Relaxed structures: Cmcm ScGe2(021) on Fm-3m CaS(100)

2 cells of ScGe2(021) on 4 of CaS(100), with [100] along [011]; the film is strained by +3.9% and −4.0% in the plane and −0.1% along its normal. The learned potential PET-MAD placed the film on the substrate, for up to three pairs of terminations. DFT then relaxed up to 6 Å on each side of the interface, with the rest of the substrate held and the rest of the film rigid, and the same atoms of each slab alone.

The interface (28 Ca, 32 Ge, 28 S and 16 Sc atoms), relaxed in r2SCAN+rVV10:
104
Lattice="4.0193 0 0 0 16.0772 0 0 0 46.08" pbc="T T F"
S 2.013 2.008 6.991
S 2.013 6.027 6.991
S 2.013 10.046 6.991
S 2.013 14.066 6.991
Ca 0.003 4.017 7.072
Ca 0.003 8.036 7.072
Ca 0.003 12.055 7.072
Ca 0.003 16.074 7.072
Ca 2.012 2.009 9.831
Ca 2.012 6.028 9.831
Ca 2.012 10.047 9.831
Ca 2.012 14.067 9.831
S 0.001 -0.001 9.865
S 0.001 4.019 9.865
S 0.001 8.038 9.865
S 0.001 12.057 9.865
Ca 0 0 12.688
S 2.01 2.01 12.688
Ca 0 4.019 12.688
S 2.01 6.029 12.688
Ca 0 8.039 12.688
S 2.01 10.048 12.688
Ca 0 12.058 12.688
S 2.01 14.067 12.688
S 0 0 15.53
Ca 2.01 2.01 15.53
S 0 4.019 15.53
Ca 2.01 6.029 15.53
S 0 8.039 15.53
Ca 2.01 10.048 15.53
S 0 12.058 15.53
Ca 2.01 14.067 15.53
Ca 0 0 18.372
S 2.01 2.01 18.372
Ca 0 4.019 18.372
S 2.01 6.029 18.372
Ca 0 8.039 18.372
S 2.01 10.048 18.372
Ca 0 12.058 18.372
S 2.01 14.067 18.372
S 4.017 0.001 21.191
Ca 2.007 1.989 21.212
S 4.016 4.048 21.198
Ca 2.006 6.044 21.223
S 4.015 8.014 21.244
Ca 2.006 10.055 21.172
S 4.016 12.058 21.192
Ca 2.007 14.067 21.224
S 2.003 10.055 23.909
Ca 4.016 0 24.029
S 2.004 1.998 24.02
Ca 4.013 3.935 23.959
Ca 4.013 12.074 24.024
Ca 4.011 8.114 24.103
S 2.007 14.083 24.054
S 1.999 6.046 24.224
Ge 1.981 11.603 26.613
Ge 3.993 4.015 26.826
Sc 1.986 5.921 26.84
Ge 1.982 8.883 26.803
Ge 3.995 0.352 27.142
Sc 3.989 13.612 27.649
Sc 1.981 2.369 27.861
Ge 3.99 7.66 28.183
Sc 3.989 10.453 28.173
Ge 1.984 15.52 28.451
Ge 3.989 4.528 29.14
Ge 1.978 12.322 29.085
Ge 3.989 2.073 29.919
Ge 1.979 9.97 30.011
Ge 1.973 6.691 30.062
Ge 3.981 14.863 30.365
Sc 1.979 4.016 31.091
Sc 3.988 12.078 31.054
Sc 1.977 0.609 31.36
Sc 3.987 8.603 31.37
Ge 3.994 5.886 32.053
Ge 1.985 13.924 32.053
Ge 3.987 2.643 32.438
Ge 1.977 10.682 32.438
Ge 3.988 0.318 33.358
Ge 1.978 8.357 33.358
Ge 1.972 5.114 33.74
Ge 3.982 13.153 33.74
Sc 1.978 2.346 34.385
Sc 3.988 10.384 34.385
Sc 3.984 6.992 34.729
Sc 1.975 15.03 34.729
Ge 4.002 4.223 35.387
Ge 1.992 12.262 35.387
Ge 3.984 1.047 35.865
Ge 1.974 9.085 35.865
Ge 1.975 6.679 36.683
Ge 3.985 14.717 36.683
Ge 1.971 3.383 37.251
Ge 3.981 11.421 37.251
Sc 1.975 0.515 37.8
Sc 3.984 8.554 37.8
Sc 3.982 5.259 38.159
Sc 1.972 13.298 38.159
Ge 3.983 2.441 38.609
Ge 1.974 10.48 38.609
Ge 1.972 6.93 39.147
Ge 3.981 14.969 39.147

The strained slab of Cmcm ScGe2(021) alone (32 Ge and 16 Sc atoms), relaxed in r2SCAN+rVV10:
48
Lattice="4.0193 0 0 0 16.0772 0 0 0 25.6" pbc="T T F"
Ge 3.987 4.004 6.52
Ge 1.979 12.041 6.52
Ge 3.992 0.519 7.06
Ge 1.98 8.559 7.061
Sc 1.978 5.695 7.483
Sc 3.989 13.733 7.483
Sc 1.977 2.417 7.902
Sc 3.987 10.456 7.903
Ge 3.988 7.557 8.394
Ge 1.98 15.595 8.393
Ge 3.986 4.301 8.969
Ge 1.978 12.34 8.969
Ge 3.986 1.931 9.839
Ge 1.977 9.97 9.839
Ge 1.973 6.821 10.243
Ge 3.976 14.86 10.243
Sc 1.976 4.034 10.939
Sc 3.986 12.073 10.939
Sc 1.974 0.616 11.319
Sc 3.985 8.655 11.319
Ge 3.991 5.894 11.964
Ge 1.981 13.932 11.964
Ge 3.984 2.651 12.348
Ge 1.974 10.69 12.348
Ge 3.985 0.326 13.269
Ge 1.975 8.365 13.269
Ge 1.969 5.122 13.651
Ge 3.978 13.161 13.651
Sc 1.975 2.354 14.296
Sc 3.985 10.392 14.296
Sc 3.981 7 14.64
Sc 1.971 15.038 14.64
Ge 3.998 4.231 15.298
Ge 1.989 12.27 15.298
Ge 3.981 1.055 15.775
Ge 1.971 9.093 15.775
Ge 1.972 6.687 16.594
Ge 3.982 14.726 16.594
Ge 1.968 3.391 17.162
Ge 3.977 11.429 17.162
Sc 1.972 0.523 17.71
Sc 3.981 8.562 17.71
Sc 3.978 5.267 18.07
Sc 1.969 13.306 18.07
Ge 3.98 2.449 18.52
Ge 1.97 10.488 18.52
Ge 1.968 6.938 19.057
Ge 3.978 14.977 19.057
